Relaxed structures: amorphous SiO2/HfO2 with an oxide layer of 75% U and 25% Nd

Each slab has the added oxide between SiO2 below and HfO2 above. Learned potentials melted, quenched and relaxed it. DFT then relaxed only its middle, for up to 12 steps.

A slab (Hf24Nd2O117Si24U6), relaxed in r2SCAN:
173
Lattice="10.5 0 0 0 10.5 0 0 0 30" pbc="T T F"
O 1.498 8.148 5.01
O 4.139 8.991 5.139
O 9.318 9.075 5.111
O 3.448 6.298 5.429
O 6.758 9.815 5.379
Si 2.994 7.885 5.613
Si 0.307 8.926 5.801
O 0.81 10.486 5.904
Si 8.231 9.89 6.038
Si 5.265 9.789 6.065
O 5.073 0.924 6.24
O 8.931 0.849 6.429
O 4.364 3.748 6.47
O 0.397 2.699 6.682
Si 3.603 5.219 6.69
Si 0.012 1.104 6.792
Si 4.455 2.186 7.077
O 2.082 4.79 7.121
O 2.825 8.132 7.22
O 10.45 8.149 7.219
O 2.952 1.601 7.275
O 5.263 8.869 7.443
O 8.076 9.159 7.471
Si 1.056 3.74 7.791
O 4.382 6.175 7.798
O 8.307 6.559 7.89
Si 9.045 8.014 8.049
Si 4.171 7.804 8.079
O 0.596 0.721 8.29
O 5.297 2.321 8.476
Si 2.056 1.378 8.608
O 6.665 4.502 8.591
O 10.365 4.466 8.597
O 1.821 2.938 8.986
Si 7.571 5.739 9.139
O 7.799 2.292 9.267
Si 6.406 3.092 9.301
O 4.41 8.129 9.648
O 9.194 8.248 9.657
O 2.655 0.583 9.892
O 6.525 6.644 9.991
O 8.896 0.254 10.219
Si 10.04 4.359 10.162
O 8.621 5.152 10.253
Si 8.688 1.807 10.526
O 9.958 2.799 10.616
Si 5.73 7.889 10.616
O 5.884 3.163 10.823
Si 8.547 9.274 10.751
O 6.911 8.997 10.861
O 0.75 5.036 10.965
Si 2.409 0.431 11.503
O 2.036 7.202 11.647
O 0.846 0.219 11.865
O 7.925 1.999 11.945
O 4.885 7.631 12.025
Si 6.358 2.327 12.135
O 3.148 9.569 12.067
Si 1.127 5.942 12.226
O 9.283 9.182 12.184
O 2.989 1.684 12.334
Si 3.28 7.99 12.338
O 5.567 0.911 12.405
O 10.205 6.265 12.95
Si 10.434 10.024 13.011
O 2.164 5.178 13.225
O 5.858 3.144 13.417
O 3.141 7.51 13.937
U 4.325 1.527 13.997
O 0.708 8.963 14.011
O 9.846 0.534 14.137
O 4.673 5.542 14.349
O 7.801 5.724 14.326
Si 9.396 5.781 14.305
Si 3.123 5.836 14.354
O 8.1 8.519 14.575
O 4.343 9.654 14.733
O 2.308 0.666 14.846
O 10.162 4.39 14.79
Nd 6.002 7.532 14.784
O 8.043 2.737 15.103
O 3.83 2.969 15.095
O 5.7 1.212 15.46
O 10.038 6.757 15.499
Nd 6.096 4.046 15.613
U 2.565 9.442 15.568
U 9.734 2.379 15.725
U 9.515 9.002 15.71
O 2.377 5.687 15.796
O 8.237 0.22 16.236
O 0.897 2.961 16.534
O 5.969 6.182 16.567
O 0.724 9.641 16.595
U 0.635 5.299 16.871
O 6.096 8.859 16.872
O 3.108 8.248 16.973
U 6.545 0.451 17.315
O 9.393 4.656 17.294
O 9.071 8.342 17.499
O 9.1 2.141 17.593
O 6.298 2.597 17.615
O 1.069 6.847 17.956
Hf 5.693 7.268 18.201
O 5.077 0.295 18.474
O 3.783 3.068 18.991
O 2.58 10.36 19.047
O 0.661 4.467 19.134
O 4.973 5.496 19.113
Hf 2.274 8.374 19.051
O 7.626 10.139 19.108
O 7.538 4.599 19.223
Hf 9.182 3.358 19.264
O 7.335 7.314 19.255
Hf 5.747 3.348 19.494
O 4.23 7.974 19.46
Hf 8.936 8.592 19.528
O 0.38 9.085 19.452
O 0.224 1.898 19.818
Hf 2.077 2.974 19.849
O 7.772 2.248 20.069
O 2.162 6.849 20.495
Hf 4.019 0.187 20.588
Hf 0.788 0.17 20.721
O 5.443 1.676 20.689
O 9.401 6.927 20.69
Hf 0.549 5.713 20.84
Hf 7.469 5.857 20.808
Hf 7.223 0.543 20.894
Hf 4.249 6.197 20.86
O 2.455 1.49 21.09
O 9.382 4.353 21.184
O 9.209 9.92 21.181
O 2.238 4.361 21.254
O 5.802 4.416 21.268
O 2.379 9.407 21.28
O 5.74 9.713 21.256
O 5.907 6.978 21.385
O 0.562 0.263 22.9
O 4.047 0.256 22.894
O 7.567 0.258 22.899
O 0.564 5.512 22.894
O 4.064 5.508 22.898
O 7.545 5.511 22.899
O 0.558 2.989 23.097
O 4.056 2.979 23.081
O 7.552 2.985 23.087
O 0.562 8.235 23.087
O 4.061 8.231 23.089
O 7.564 8.235 23.097
Hf 2.31 4.102 23.378
Hf 5.802 4.105 23.382
Hf 9.305 4.1 23.38
Hf 5.81 9.346 23.378
Hf 2.311 9.353 23.38
Hf 9.314 9.354 23.386
Hf 0.558 1.516 24.483
Hf 4.054 1.516 24.475
Hf 7.555 1.518 24.477
Hf 0.562 6.769 24.477
Hf 4.059 6.765 24.482
Hf 7.559 6.764 24.483
O 5.805 0.224 24.842
O 2.312 5.475 24.849
O 9.307 5.475 24.846
O 2.306 0.224 24.855
O 9.312 0.226 24.857
O 2.312 2.667 24.906
O 5.802 2.665 24.906
O 9.301 2.666 24.905
O 5.805 5.473 24.86
O 2.309 7.917 24.907
O 5.809 7.915 24.909
O 9.315 7.915 24.909

A slab (Hf24Nd2O117Si24U6), relaxed in r2SCAN:
173
Lattice="10.5 0 0 0 10.5 0 0 0 30" pbc="T T F"
O 9.98 6.447 5.016
O 8.835 9.25 5.037
O 8.344 1.584 5.444
O 1.002 4.284 5.363
Si 9.176 7.733 5.655
O 4.013 0.08 5.818
O 3.7 4.014 5.78
O 8.813 4.104 5.758
O 7.734 7.048 5.847
O 5.351 8.254 5.811
O 2.123 1.965 5.883
Si 10.143 5.045 5.857
Si 8.335 0.041 5.966
O 6.27 3.27 6.028
Si 2.203 3.553 6.188
O 1.362 9.98 6.242
Si 7.845 2.907 6.279
O 6.756 10.362 6.305
O 5.545 5.747 6.398
Si 5.262 9.753 6.434
Si 2.582 0.539 6.471
Si 6.294 7.138 6.528
Si 5.084 4.227 6.596
O 10.095 8.07 6.952
O 9.394 0.018 7.221
Si 0.196 9.522 7.307
O 10.331 5.324 7.459
O 1.98 3.914 7.776
O 7.871 2.614 7.894
O 4.989 9.603 8.021
O 2.798 0.661 8.07
O 6.611 7.559 8.075
O 4.756 4.007 8.166
Si 0.583 4.335 8.506
O 10.26 2.956 8.679
O 0.914 9.46 8.756
Si 6.112 8.828 8.943
Si 8.807 2.587 9.195
O 7.241 9.936 9.181
Si 2.149 10.365 9.312
Si 4.637 4.306 9.777
O 8.972 1.167 9.937
O 0.65 4.98 9.963
O 3.271 9.38 9.971
O 2.135 7.062 10.119
O 8.2 3.677 10.207
O 3.155 4.64 10.281
O 5.513 5.588 10.443
O 5.783 8.224 10.405
Si 7.828 0.176 10.473
O 1.57 0.721 10.567
O 5.114 2.985 10.562
O 8.283 6.466 10.639
Si 1.922 5.573 10.742
Si 2.795 8.228 10.997
O 6.725 1.07 11.229
Si 5.389 6.993 11.366
O 8.355 9.563 11.483
U 7.883 5.087 11.718
Si 5.899 2.303 11.806
O 3.936 7.488 11.883
O 1.774 8.986 11.998
Si 1.36 0.08 12.053
O 1.68 5.712 12.309
O 6.769 3.463 12.56
O 10.387 0.141 12.655
O 6.247 6.641 12.715
O 9.443 5.242 12.823
O 4.875 1.596 12.856
Si 9.162 9.574 12.88
O 2.352 0.894 13.029
O 9.701 8.078 13.085
Hf 0.496 6.731 13.573
Si 3.659 1.283 13.837
O 8.246 10.049 14.104
O 1.687 7.916 14.605
O 3.524 2.584 14.847
O 4.129 6.319 15.01
O 3.91 0.222 15.067
O 0.438 1.49 15.131
O 10.226 5.922 15.207
U 5.942 6.548 15.192
O 7.628 4.919 15.447
O 7.88 7.378 15.544
O 7.263 1.859 15.729
O 5.482 8.468 15.677
Si 8.814 6.026 15.892
Nd 3.111 8.438 16.037
Nd 7.337 9.919 16.031
U 3.818 1.779 16.738
U 0.333 1.694 16.896
O 5.321 3.305 16.921
O 2.161 2.88 17.042
U 7.327 3.233 17.003
O 9.286 3.214 17.042
O 5.765 6.02 17.182
O 2.152 0.353 17.302
O 9.229 0.381 17.324
O 5.38 0.593 17.31
O 2.139 6.54 17.405
O 8.991 5.945 17.46
O 7.31 4.343 18.874
O 0.343 1.792 19.002
O 7.318 1.77 19.047
O 3.843 4.494 19.012
O 7.293 9.705 19.032
O 3.825 1.766 19.09
O 0.33 4.476 19.069
U 2.087 5.725 19.089
O 3.941 7.031 19.139
Hf 5.588 5.767 19.234
O 0.289 7.007 19.23
O 3.837 9.723 19.165
O 7.328 6.895 19.299
O 0.357 9.805 19.254
Hf 9.02 0.324 19.418
Hf 5.583 0.369 19.43
Hf 9.103 5.752 19.386
Hf 2.127 0.317 19.522
Hf 0.316 3.133 20.639
Hf 7.317 3.077 20.636
Hf 3.86 3.155 20.621
Hf 0.326 8.348 20.716
Hf 3.875 8.306 20.701
Hf 7.309 8.303 20.691
O 5.623 4.234 20.762
O 9.031 4.2 20.818
O 2.095 4.251 20.796
O 9.027 9.441 20.906
O 5.608 9.474 20.93
O 9.113 1.672 21.031
O 2.121 9.442 21.001
O 2.05 1.713 21.051
O 5.58 1.692 21.056
O 2.12 6.935 21.056
O 5.555 6.934 21.113
O 9.106 6.951 21.146
O 0.33 2.829 22.765
O 3.829 2.828 22.768
O 7.333 2.832 22.77
O 0.335 8.078 22.777
O 3.844 8.081 22.776
O 7.34 8.083 22.78
O 0.335 0.304 22.959
O 3.835 0.305 22.966
O 7.336 0.309 22.972
O 0.335 5.557 22.963
O 3.835 5.558 22.963
O 7.335 5.559 22.97
Hf 2.084 1.423 23.25
Hf 5.584 1.423 23.256
Hf 9.086 1.424 23.253
Hf 2.086 6.674 23.258
Hf 5.587 6.675 23.262
Hf 9.087 6.677 23.263
Hf 0.333 4.087 24.348
Hf 3.832 4.088 24.349
Hf 7.334 4.088 24.354
Hf 0.337 9.341 24.355
Hf 3.837 9.339 24.357
Hf 7.337 9.341 24.361
O 2.082 2.798 24.718
O 5.582 2.798 24.724
O 9.084 2.799 24.722
O 2.089 8.049 24.727
O 5.587 8.051 24.732
O 9.087 8.05 24.735
O 2.084 5.237 24.779
O 5.581 5.237 24.785
O 9.086 5.239 24.783
O 2.083 10.491 24.781
O 5.583 10.491 24.786
O 9.09 10.492 24.783

A slab (Hf24Nd2O117Si24U6), relaxed in r2SCAN:
173
Lattice="10.5 0 0 0 10.5 0 0 0 30" pbc="T T F"
O 6.786 10.088 5.11
O 1.712 0.873 5.239
O 9.535 0.22 5.315
O 4.285 0.281 5.303
O 4.627 8.132 5.37
O 4.343 5.45 5.617
O 7.779 2.079 5.67
O 3.583 2.873 5.662
O 2.183 6.984 5.685
Si 5.308 9.598 5.721
Si 8.001 0.454 5.848
Si 3.167 1.306 5.871
O 9.868 6.897 5.995
Si 0.483 0.132 6.05
Si 3.774 6.914 6.081
O 8.024 4.979 6.261
O 0.832 9.074 6.324
Si 4.42 4.039 6.445
Si 0.841 7.464 6.473
Si 7.532 3.424 6.593
O 5.934 3.531 6.652
Si 8.569 6.41 6.884
O 7.524 7.674 7.126
O 5.565 9.463 7.318
O 7.997 10.326 7.377
O 0.487 0.898 7.497
O 3.092 1.121 7.476
O 3.866 6.94 7.726
O 8.294 2.97 7.945
Si 7.041 9.083 7.879
O 3.903 4.361 7.959
O 1.005 6.893 7.997
Si 1.804 0.98 8.442
O 9.058 6.115 8.394
Si 3.947 5.738 8.832
O 0.722 4.377 9.118
Si 1.099 5.957 9.32
O 1.899 10.126 9.297
O 1.948 2.183 9.498
Si 8.485 2.827 9.533
O 6.743 8.983 9.464
O 5.331 5.862 9.702
O 2.658 5.932 9.797
O 9.923 2.21 9.892
Si 8.986 5.825 9.966
O 7.315 1.875 10.093
Si 0.775 3.082 10.109
O 4.029 9.044 10.124
O 8.504 4.296 10.249
O 10.462 6.344 10.444
O 7.792 6.656 10.636
Si 5.572 9.16 10.597
Si 2.664 9.78 10.679
Si 6.252 6.363 10.943
O 5.839 0.063 11.36
Si 6.633 1.489 11.509
O 5.749 7.801 11.53
O 3.193 0.493 11.627
O 1.452 9.112 11.565
O 0.988 3.418 11.69
O 5.685 2.78 11.887
O 6.045 5.402 12.229
O 0.511 1.008 12.481
O 7.747 1.23 12.656
O 3.043 6.306 12.668
Si 0.679 9.891 12.78
O 3.843 8.796 12.866
Si 1.161 2.415 12.981
Si 5.878 3.944 13.028
O 2.758 2.245 13.366
O 9.909 9.175 13.387
U 3.647 0.229 13.705
U 4.383 6.912 13.666
O 7.132 3.545 13.959
O 4.644 4.4 13.974
O 5.479 1.28 14.117
O 1.698 9.957 14.127
O 0.743 3.076 14.437
O 6.108 7.43 14.561
U 7.416 1.532 14.715
O 9.426 1.259 14.836
O 4.544 9.374 15.079
O 7.44 9.884 15.2
Nd 3.008 3.504 15.368
O 3.305 6.217 15.399
Nd 10.049 9.495 15.576
O 3.354 1.056 15.676
Si 6.897 8.411 15.654
O 8.349 7.705 15.812
O 9.612 4.723 15.875
Hf 10.067 2.729 16.201
O 8.039 2.474 16.37
O 0.354 7.373 16.423
O 0.685 1.131 16.826
O 1.658 4.571 16.961
Hf 2.12 6.603 16.955
U 4.289 10.018 17.044
O 5.712 0.834 17.108
U 9.075 6.135 17.094
O 3.115 8.442 17.093
O 6.107 8.43 17.06
O 7.489 5.055 17.54
O 10.316 2.991 18.494
O 10.468 6.032 18.7
O 8.297 7.193 18.7
O 2.784 10.42 18.677
O 2.688 6.103 18.838
O 10.468 9.982 18.763
U 1.064 1.088 18.92
O 2.388 2.756 18.946
O 5.13 2.887 18.867
O 5.526 6.354 19.027
O 5.146 9.794 19.022
O 7.68 9.959 19.014
O 7.634 2.771 19.06
Hf 1.275 4.53 19.205
Hf 6.357 4.473 19.247
Hf 6.406 1.134 19.301
Hf 6.462 8.174 19.255
O 10.181 1.214 20.544
Hf 3.818 2.832 20.489
Hf 9.024 2.945 20.471
Hf 3.904 6.424 20.482
Hf 9.298 6.539 20.508
Hf 3.676 9.784 20.539
Hf 9.109 9.835 20.463
O 4.947 1.114 20.714
O 4.925 4.579 20.745
O 10.274 4.566 20.659
O 5.031 8.132 20.742
O 10.232 8.18 20.736
O 7.704 4.726 20.783
O 2.362 1.054 20.913
O 2.425 4.561 20.9
O 2.559 8.13 20.912
O 7.698 8.087 20.922
O 7.683 1.123 20.964
O 3.577 2.876 22.585
O 8.829 2.872 22.581
O 3.578 6.375 22.583
O 8.827 6.371 22.581
O 3.577 9.873 22.584
O 8.827 9.87 22.582
O 1.049 2.872 22.78
O 6.3 2.871 22.778
O 1.05 6.374 22.778
O 6.298 6.371 22.777
O 1.05 9.874 22.779
O 6.298 9.872 22.777
Hf 2.162 1.123 23.068
Hf 7.412 1.122 23.064
Hf 2.162 4.625 23.067
Hf 7.413 4.622 23.064
Hf 2.163 8.124 23.066
Hf 7.412 8.122 23.064
Hf 4.827 2.872 24.169
Hf 10.075 2.871 24.167
Hf 4.826 6.371 24.167
Hf 10.075 6.371 24.167
Hf 4.826 9.871 24.168
Hf 10.076 9.871 24.168
O 3.528 1.125 24.542
O 8.778 1.124 24.539
O 3.528 4.628 24.543
O 8.778 4.623 24.54
O 3.529 8.125 24.543
O 8.778 8.122 24.539
O 0.72 1.121 24.591
O 5.971 1.121 24.59
O 0.719 4.622 24.589
O 5.971 4.621 24.589
O 0.72 8.122 24.591
O 5.971 8.121 24.587

A slab (Hf24Nd2O117Si24U6), relaxed in r2SCAN:
173
Lattice="10.5 0 0 0 10.5 0 0 0 30" pbc="T T F"
O 10.209 9.089 5.165
O 5.078 9.391 5.23
O 7.659 10.104 5.155
O 9.969 1.146 5.252
O 5.818 1.536 5.27
O 4.571 6.675 5.346
O 2.568 8.235 5.365
O 1.618 2.688 5.515
Si 6.171 0 5.731
O 4.926 4.071 5.717
Si 9.177 10.267 5.685
O 2.42 5.132 5.756
Si 4.148 8.184 5.819
O 7.561 3.459 5.904
Si 1.2 8.951 5.879
O 1.77 10.483 5.891
Si 0.911 1.338 6.021
Si 6.017 2.934 6.109
Si 4.015 5.354 6.134
Si 1.333 4.062 6.35
O 10.188 4.301 6.357
Si 8.727 3.839 6.994
O 0.701 8.116 7.183
O 9.097 10.41 7.325
O 6.209 0.022 7.361
O 4.386 8.223 7.442
O 0.667 1.459 7.621
O 5.759 2.565 7.68
O 4.184 5.686 7.743
O 1.819 3.884 7.872
O 8.077 5.046 7.855
O 8.884 2.545 7.967
Si 9.695 1.157 8.211
Si 5.887 1.155 8.471
Si 4.749 7.035 8.502
O 6.361 6.863 8.712
Si 0.97 7.788 8.718
O 1.294 6.198 8.874
Si 7.355 5.691 9.129
O 2.216 8.745 9.144
Si 1.76 4.7 9.29
O 7.216 1.079 9.425
O 4.674 0.962 9.579
O 9.965 0.661 9.701
O 10.31 8.116 9.783
O 6.52 4.535 9.89
O 4.149 7.287 9.977
O 0.694 3.831 10.177
O 8.332 6.398 10.187
O 3.033 4.846 10.321
Si 3.005 8.312 10.495
Si 7.208 1.117 11.024
Si 4.459 0.469 11.171
O 3.703 9.555 11.189
Si 10.072 0.48 11.29
Si 6.505 4.118 11.443
O 1.85 7.652 11.445
Si 0.266 8.063 11.358
O 7.043 2.612 11.567
O 6.026 0.198 11.662
O 8.504 0.485 11.736
Si 0.781 3.281 11.704
Si 8.268 6.562 11.797
O 0.451 1.701 11.852
Si 3.418 4.6 11.91
O 0.165 9.603 11.854
O 4.991 4.172 11.958
O 9.825 7.008 12.137
O 7.681 5.01 12.206
O 3.789 1.409 12.261
O 2.291 3.444 12.302
O 10.254 4.139 12.571
O 7.318 7.504 12.634
O 3.281 5.677 13.099
O 8.565 2.084 13.794
O 2.243 0.12 14.086
U 7.136 0.412 14.174
O 5.751 1.667 14.18
U 8.902 3.944 14.171
U 2.913 1.718 14.342
O 8.464 9.621 14.342
O 3.605 3.399 14.688
O 7.038 4.226 14.68
O 9.373 5.776 14.823
O 0.743 2.883 14.854
Nd 7.461 7.501 14.91
O 5.918 9.437 15.005
Hf 3.461 5.673 15.113
O 5.163 6.739 15.367
O 2.191 7.205 15.601
O 9.073 3.006 16.199
O 1.638 4.891 16.209
O 7.134 0.859 16.278
Nd 6.001 2.988 16.406
O 4.401 1.174 16.536
O 1.852 1.41 16.464
U 0.503 6.51 16.541
O 9.659 7.812 16.577
O 4.426 4.729 16.731
U 0.424 2.928 16.86
Hf 5.72 10.014 16.998
O 7.221 5.011 17.226
O 6.7 8.11 17.22
Hf 5.533 6.28 17.344
O 9.999 5.009 17.631
Hf 3.042 1.026 18.139
O 3.998 9.666 18.075
O 1.584 2.799 18.544
O 1.378 6.923 18.603
O 4.184 6.992 18.561
O 9.53 2.675 18.735
O 6.873 2.892 18.742
O 6.818 10.234 18.681
O 1.659 10.136 18.904
U 8.187 4.777 19.037
O 6.643 6.41 19.124
Hf 7.705 8.352 19.147
Hf 2.793 8.357 19.169
O 4.235 2.009 19.326
O 9.152 6.858 19.424
Hf 8.079 1.182 19.456
O 9.18 9.751 19.454
Hf 0.467 2.936 20.414
Hf 5.486 3.056 20.429
O 4.58 4.815 20.445
Hf 0.412 6.371 20.383
O 9.61 4.621 20.468
Hf 0.37 10.211 20.495
Hf 5.148 6.711 20.565
O 9.62 1.345 20.784
O 7.117 4.519 20.785
O 1.525 4.742 20.849
O 3.787 8.121 20.804
O 1.179 8.271 20.805
O 1.633 1.327 20.906
O 6.872 1.484 20.924
O 6.818 8.161 20.864
O 0.412 3.01 22.552
O 5.662 3.012 22.556
O 0.417 6.513 22.554
O 5.665 6.511 22.555
O 0.415 10.015 22.555
O 5.665 10.014 22.556
O 8.193 6.512 22.749
O 2.94 3.012 22.754
O 8.191 3.011 22.751
O 2.944 6.51 22.752
O 2.943 10.012 22.752
O 8.192 10.012 22.759
Hf 1.83 1.261 23.037
Hf 7.08 1.262 23.041
Hf 1.83 4.762 23.039
Hf 7.079 4.761 23.038
Hf 1.832 8.261 23.038
Hf 7.081 8.261 23.04
Hf 4.415 3.011 24.143
Hf 9.667 3.01 24.139
Hf 4.418 6.51 24.142
Hf 9.666 6.51 24.14
Hf 4.417 10.012 24.141
Hf 9.669 10.01 24.143
O 0.465 1.262 24.512
O 5.713 1.263 24.514
O 0.462 4.761 24.509
O 5.713 4.76 24.512
O 0.464 8.263 24.51
O 5.714 8.26 24.512
O 3.272 1.262 24.565
O 8.524 1.263 24.567
O 3.271 4.762 24.567
O 8.521 4.761 24.562
O 3.273 8.262 24.564
O 8.523 8.259 24.566

A slab (Hf24Nd2O117Si24U6), relaxed in r2SCAN:
173
Lattice="10.5 0 0 0 10.5 0 0 0 31" pbc="T T F"
O 7.376 3.233 5.327
O 6.539 0.26 5.735
Si 7.037 1.801 6.112
O 9.09 5.178 6.227
O 6.461 5.6 6.281
Si 7.638 4.477 6.367
O 8.537 1.467 6.639
O 4.227 7.091 6.74
O 10.352 9.984 6.696
O 6.605 8.215 6.799
O 0.634 2.072 6.92
O 5.668 2.308 6.851
O 10.481 7.232 6.955
Si 6.073 9.755 6.951
Si 5.798 6.813 7.11
O 4.453 9.65 7.088
Si 9.944 0.983 7.226
O 2.06 8.692 7.222
O 3.15 3.108 7.317
O 0.946 4.693 7.328
Si 10.15 5.696 7.352
Si 0.469 8.68 7.472
Si 3.575 8.362 7.558
Si 1.544 3.213 7.658
O 7.687 3.846 7.865
Si 4.573 2.698 7.977
O 6.627 10.364 8.367
O 5.784 6.479 8.717
O 9.738 0.863 8.827
O 9.519 5.755 8.845
O 4.537 1.378 8.933
O 5.279 3.87 8.892
O 3.736 7.984 9.147
O 0.088 8.867 9.054
O 1.504 2.949 9.245
Si 6.876 3.673 9.25
Si 5.978 0.838 9.499
O 7.002 2.11 9.688
Si 4.889 7.144 9.87
Si 10.085 10.156 9.909
Si 10.248 5.815 10.336
O 1.359 6.34 10.449
O 7.161 4.697 10.494
O 6.003 8.008 10.64
Si 1.29 3.363 10.768
O 5.819 0.175 10.938
O 10.442 4.259 10.872
O 4.053 6.266 10.94
O 8.855 9.88 10.935
O 0.812 10.339 10.936
O 2.632 4.157 11.192
O 3.264 0.235 11.406
Si 2.586 5.755 11.4
O 9.438 6.705 11.356
O 1.266 2.149 11.806
Si 1.788 0.627 11.93
Si 4.704 0.039 12.096
Si 6.744 4.915 12.061
Si 6.14 8.003 12.241
O 5.598 3.797 12.389
Si 8.584 9.827 12.54
O 6.228 6.397 12.604
O 4.944 9.044 12.718
O 7.497 8.651 12.834
O 7.992 0.775 12.966
O 8.05 4.555 12.958
O 2.232 5.969 12.979
O 4.849 1.266 13.146
Nd 0.004 7.064 13.299
O 1.782 0.283 13.498
O 9.834 9.425 13.526
Si 5.24 2.771 13.595
Si 7.838 1.498 14.403
O 6.605 2.57 14.463
O 4.066 3.467 14.472
O 0.258 5.03 14.521
O 9.092 2.513 14.631
O 8.63 6.561 14.693
O 1.443 8.129 14.804
U 2.243 4.429 14.926
U 8.673 4.549 14.929
O 1.489 2.691 15.04
Hf 0.816 10.034 14.988
O 4.793 8.004 15.238
O 7.647 0.369 15.533
O 6.921 4.97 15.984
O 3.09 5.887 15.996
Nd 6.805 7.459 16.012
Hf 3.08 7.961 16.048
O 10.258 0.731 16.149
O 2.11 9.784 16.639
O 9.198 4.015 16.838
Hf 0.388 2.445 17.013
O 1.467 4.278 16.98
O 8.784 6.752 17.434
O 6.913 9.3 17.535
U 8.149 0.276 17.627
O 6.934 2.472 17.622
O 1.542 7.38 17.901
O 3.946 8.392 17.887
O 9.583 9.335 17.901
O 6.152 6.406 18.046
U 7.12 4.349 18.101
O 1.791 1.917 18.174
O 9.456 1.803 18.383
Hf 2.062 5.446 18.5
U 2.043 9.379 18.849
U 9.577 7.368 19.016
Hf 4.967 7.449 19.275
O 3.532 0.229 19.496
O 8.257 5.282 19.499
O 0.39 5.55 19.529
O 3.848 5.855 19.5
O 0.856 0.195 19.74
O 7.846 0.238 19.688
O 6.08 4.025 19.744
O 2.302 3.975 19.884
O 0.331 8.208 20.103
Hf 2.387 1.886 20.193
O 3.074 8.404 20.335
O 8.172 7.961 20.407
Hf 9.533 1.422 20.463
O 5.649 8.585 20.742
O 0.587 2.583 21.049
O 8.322 2.849 20.972
O 4.044 2.62 21.052
Hf 4.049 4.524 21.235
Hf 0.641 4.575 21.358
Hf 7.584 4.598 21.354
Hf 7.442 9.567 21.387
Hf 4.101 9.928 21.427
O 5.782 5.494 21.834
O 9.141 0.154 21.881
O 5.854 0.309 21.874
O 2.502 0.542 21.854
O 2.33 5.468 21.91
O 9.363 5.456 21.863
O 0.564 4.335 23.521
O 4.058 4.336 23.52
O 7.561 4.341 23.515
O 0.559 9.587 23.518
O 4.067 9.588 23.516
O 7.558 9.589 23.518
O 0.56 1.611 23.718
O 4.064 1.612 23.711
O 7.562 1.617 23.702
O 0.564 6.861 23.713
O 4.061 6.863 23.709
O 7.561 6.864 23.711
Hf 2.311 0.499 24.001
Hf 5.813 0.496 24
Hf 9.309 0.499 24.002
Hf 2.312 5.746 24.005
Hf 5.81 5.748 24
Hf 9.311 5.75 24.001
Hf 0.561 3.084 25.105
Hf 4.063 3.081 25.102
Hf 7.561 3.083 25.097
Hf 0.561 8.333 25.101
Hf 4.063 8.333 25.101
Hf 7.56 8.333 25.102
O 2.313 1.933 25.528
O 5.816 1.932 25.525
O 9.306 1.935 25.528
O 2.311 4.374 25.479
O 5.81 4.373 25.471
O 9.31 4.376 25.472
O 2.313 7.185 25.529
O 5.81 7.182 25.528
O 9.311 7.184 25.527
O 2.312 9.626 25.47
O 5.811 9.625 25.476
O 9.306 9.626 25.473
